Relaxed point defects in TlK3NbO3F3 (Aem2)

Each is one defect in a periodic cell, named by the atoms that it adds and removes. Nearby atoms may have rearranged, and its site needn't be the most stable one. Unless it was free, the lattice is the bulk crystal's, which may come from another functional.

One interstitial H atom (F24HK24Nb8O24Tl8, charge +1), loosely relaxed in r2SCAN+rVV10:
89
Lattice="-11.1449 0 0 -5.5725 -11.0414 0 0 -2.7603 12.1148" pbc="T T T"
Tl -15.19 -9.661 0.097
F -12.052 -9.699 0.107
Tl -9.628 -9.653 0.097
F -6.47 -9.686 0.129
Tl -12.663 -6.915 0.076
F -10.232 -6.894 0.101
Tl -7.081 -6.882 0.095
F -4.652 -6.888 0.089
F -12.063 -4.179 0.089
F -6.486 -4.172 0.107
Tl -9.638 -4.139 0.084
Tl -4.057 -4.148 0.076
F -10.224 -1.371 0.1
Tl -7.077 -1.384 0.082
F -4.655 -1.362 0.09
Tl -1.507 -1.397 0.052
K -12.518 -4.168 2.646
K -4.223 -1.38 2.645
F -1.388 -1.387 2.584
F -15.327 -9.666 2.667
K -12.519 -9.661 2.663
F -9.753 -9.661 2.668
K -6.945 -9.651 2.662
F -12.535 -6.907 2.663
K -9.776 -6.9 2.66
F -6.96 -6.898 2.667
K -4.198 -6.902 2.659
F -9.758 -4.14 2.662
K -6.941 -4.142 2.661
F -4.177 -4.14 2.663
K -9.755 -1.383 2.656
F -6.961 -1.384 2.665
K -1.476 -1.42 5.111
F -12.542 -4.13 5.244
F -4.192 -1.365 5.245
K -15.333 -9.679 5.273
F -12.534 -9.67 5.263
K -9.77 -9.644 5.275
F -6.984 -9.65 5.264
K -12.546 -6.886 5.277
F -9.765 -6.883 5.262
K -6.968 -6.892 5.267
F -4.177 -6.913 5.262
K -4.171 -4.151 5.277
K -9.741 -4.136 5.267
F -6.942 -4.147 5.263
F -9.731 -1.386 5.265
K -6.938 -1.386 5.271
O -2.792 -2.743 7.241
H -6.331 -11.868 7.272
O -5.689 -11.153 7.266
O -8.316 -11.055 7.268
O -14.009 -10.988 7.277
O -11.16 -11.049 7.27
O -5.516 -8.378 7.277
O -13.904 -8.27 7.263
O -11.15 -8.262 7.292
O -8.392 -8.241 7.264
O -5.575 -5.583 7.256
O -11.146 -5.466 7.253
O -8.353 -5.513 7.292
O -2.785 -5.509 7.31
O -8.32 -2.794 7.263
O -5.549 -2.777 7.292
O -11.176 -2.682 7.258
Nb -15.188 -12.499 7.534
Nb -9.745 -12.403 7.534
Nb -12.521 -9.649 7.533
Nb -7.049 -9.536 7.536
Nb -4.138 -6.921 7.536
Nb -9.801 -6.826 7.538
Nb -6.894 -4.195 7.54
Nb -1.407 -4.09 7.53
O -15.276 -12.453 9.372
O -9.731 -12.404 9.375
O -12.538 -9.669 9.375
O -6.998 -9.617 9.376
O -9.787 -6.867 9.379
O -4.189 -6.925 9.377
O -6.921 -4.158 9.382
O -1.375 -4.091 9.369
K -4.203 -9.688 9.624
K -12.545 -6.883 9.643
K -4.163 -4.138 9.646
K -12.475 -12.435 9.661
K -6.953 -12.391 9.731
K -9.788 -9.632 9.656
K -6.965 -6.88 9.673
K -9.747 -4.142 9.663

One interstitial H atom (F24HK24Nb8O24Tl8, charge -1), loosely relaxed in r2SCAN+rVV10:
89
Lattice="-11.1449 0 0 -5.5725 -11.0414 0 0 -2.7603 12.1148" pbc="T T T"
F -12.266 -10.226 0.099
Tl -15.224 -9.748 0.084
F -6.588 -9.75 0.098
Tl -9.891 -9.457 0.085
F -4.845 -7.353 0.115
Tl -12.678 -7.173 0.075
Tl -7.18 -7.052 0.087
F -10.4 -6.317 0.102
H -2.796 -5.527 0.083
F -6.314 -4.739 0.098
Tl -9.537 -3.997 0.086
Tl -4.045 -3.871 0.075
F -11.875 -3.715 0.113
Tl -6.827 -1.586 0.084
F -10.138 -1.313 0.1
Tl -1.497 -1.311 0.082
F -4.456 -0.815 0.101
K -9.805 -6.862 2.63
K -4.202 -6.854 2.566
K -12.517 -4.198 2.566
K -6.914 -4.19 2.624
F -15.331 -9.676 2.711
K -12.556 -9.7 2.662
K -6.934 -9.654 2.663
F -9.776 -9.647 2.691
F -12.557 -6.928 2.69
F -6.997 -6.911 2.699
F -9.727 -4.135 2.696
F -4.165 -4.122 2.688
K -9.783 -1.391 2.664
F -6.946 -1.401 2.691
F -1.39 -1.371 2.709
K -4.161 -1.346 2.663
F -4.19 -6.899 5.241
F -12.535 -4.138 5.233
F -12.53 -9.666 5.263
K -9.756 -9.652 5.309
F -6.968 -9.656 5.265
K -15.329 -9.649 5.308
K -12.544 -6.903 5.298
F -9.757 -6.907 5.251
K -6.961 -6.902 5.305
K -9.746 -4.136 5.301
F -6.956 -4.135 5.254
K -4.174 -4.136 5.299
F -9.744 -1.377 5.261
K -6.963 -1.384 5.31
F -4.187 -1.372 5.265
K -1.394 -1.384 5.307
O -13.931 -11.039 7.286
O -11.149 -11.038 7.304
O -8.362 -11.037 7.289
O -5.578 -11.039 7.285
O -13.931 -8.278 7.276
O -11.145 -8.282 7.305
O -8.359 -8.279 7.296
O -5.575 -8.275 7.305
O -11.14 -5.519 7.271
O -8.358 -5.518 7.277
O -5.569 -5.519 7.291
O -2.788 -5.516 7.267
O -11.144 -2.758 7.281
O -8.356 -2.758 7.307
O -5.573 -2.758 7.301
O -2.788 -2.758 7.299
Nb -1.389 -4.146 7.541
Nb -15.326 -12.413 7.553
Nb -9.752 -12.414 7.559
Nb -12.546 -9.657 7.565
Nb -6.965 -9.659 7.561
Nb -9.752 -6.899 7.555
Nb -4.171 -6.899 7.555
Nb -6.964 -4.146 7.555
O -15.339 -12.41 9.396
O -9.754 -12.417 9.407
O -12.556 -9.656 9.409
O -6.971 -9.667 9.404
O -9.752 -6.889 9.398
O -4.164 -6.897 9.397
O -6.961 -4.15 9.403
O -1.382 -4.155 9.382
K -12.548 -12.442 9.64
K -6.96 -12.428 9.643
K -9.763 -4.138 9.643
K -4.17 -4.121 9.641
K -9.782 -9.633 9.694
K -6.941 -6.928 9.695
K -4.206 -9.628 9.772
K -12.522 -6.927 9.765

One interstitial H atom (F24HK24Nb8O24Tl8, atomic moments summing to 0.7 μB), loosely relaxed in r2SCAN+rVV10:
89
Lattice="-11.1449 0 0 -5.5725 -11.0414 0 0 -2.7603 12.1148" pbc="T T T"
Tl -12.672 -7.072 0.046
Tl -4.047 -3.967 0.044
F -12.1 -9.845 0.095
Tl -15.222 -9.689 0.078
Tl -9.636 -9.673 0.071
F -6.525 -9.729 0.098
F -4.763 -7.183 0.107
Tl -7.134 -6.97 0.075
F -10.356 -6.614 0.098
F -6.358 -4.436 0.092
Tl -9.582 -4.074 0.076
F -11.954 -3.886 0.103
Tl -7.084 -1.362 0.071
Tl -1.498 -1.369 0.076
F -10.198 -1.337 0.101
F -4.625 -1.188 0.092
F -12.55 -6.933 2.62
K -4.22 -6.888 2.642
K -12.502 -4.159 2.634
F -4.174 -4.114 2.614
F -15.328 -9.656 2.704
K -12.536 -9.685 2.689
F -9.763 -9.667 2.684
K -6.931 -9.66 2.672
K -9.771 -6.899 2.659
F -6.971 -6.895 2.694
F -9.748 -4.148 2.69
K -6.95 -4.149 2.655
K -9.787 -1.38 2.673
F -6.959 -1.381 2.682
K -4.185 -1.359 2.678
F -1.391 -1.386 2.695
K -15.321 -9.654 5.324
F -12.539 -9.656 5.29
K -9.754 -9.658 5.318
F -6.96 -9.655 5.275
K -12.546 -6.906 5.302
F -9.765 -6.912 5.263
K -6.962 -6.901 5.315
F -4.177 -6.906 5.274
F -12.543 -4.145 5.252
K -9.747 -4.139 5.31
F -6.952 -4.137 5.264
K -4.176 -4.141 5.295
F -9.746 -1.374 5.272
K -6.97 -1.378 5.318
F -4.19 -1.376 5.271
K -1.394 -1.378 5.313
O -13.931 -11.037 7.312
O -11.15 -11.04 7.315
O -8.361 -11.038 7.297
O -5.574 -11.039 7.302
O -13.93 -8.279 7.33
O -11.149 -8.283 7.318
O -8.36 -8.279 7.301
O -5.57 -8.275 7.319
O -11.146 -5.522 7.285
O -8.359 -5.519 7.286
O -5.568 -5.52 7.304
O -2.79 -5.52 7.292
O -11.146 -2.759 7.288
O -8.356 -2.758 7.306
O -5.573 -2.76 7.304
O -2.789 -2.761 7.297
Nb -1.391 -4.144 7.548
Nb -15.326 -12.419 7.557
Nb -9.748 -12.419 7.557
Nb -12.541 -9.662 7.582
Nb -6.966 -9.66 7.561
Nb -9.752 -6.9 7.555
Nb -4.174 -6.897 7.575
Nb -6.967 -4.144 7.554
O -15.34 -12.423 9.403
O -9.756 -12.423 9.407
O -12.531 -9.671 9.438
O -6.964 -9.663 9.408
O -9.757 -6.891 9.401
O -4.185 -6.883 9.43
O -6.962 -4.146 9.404
O -1.382 -4.145 9.393
K -12.54 -12.439 9.608
K -6.959 -12.424 9.633
K -9.756 -9.652 9.646
K -6.965 -6.908 9.645
K -9.765 -4.139 9.634
K -4.18 -4.123 9.607
K -4.2 -9.65 9.682
K -12.521 -6.907 9.676
H -2.796 -8.288 12.113
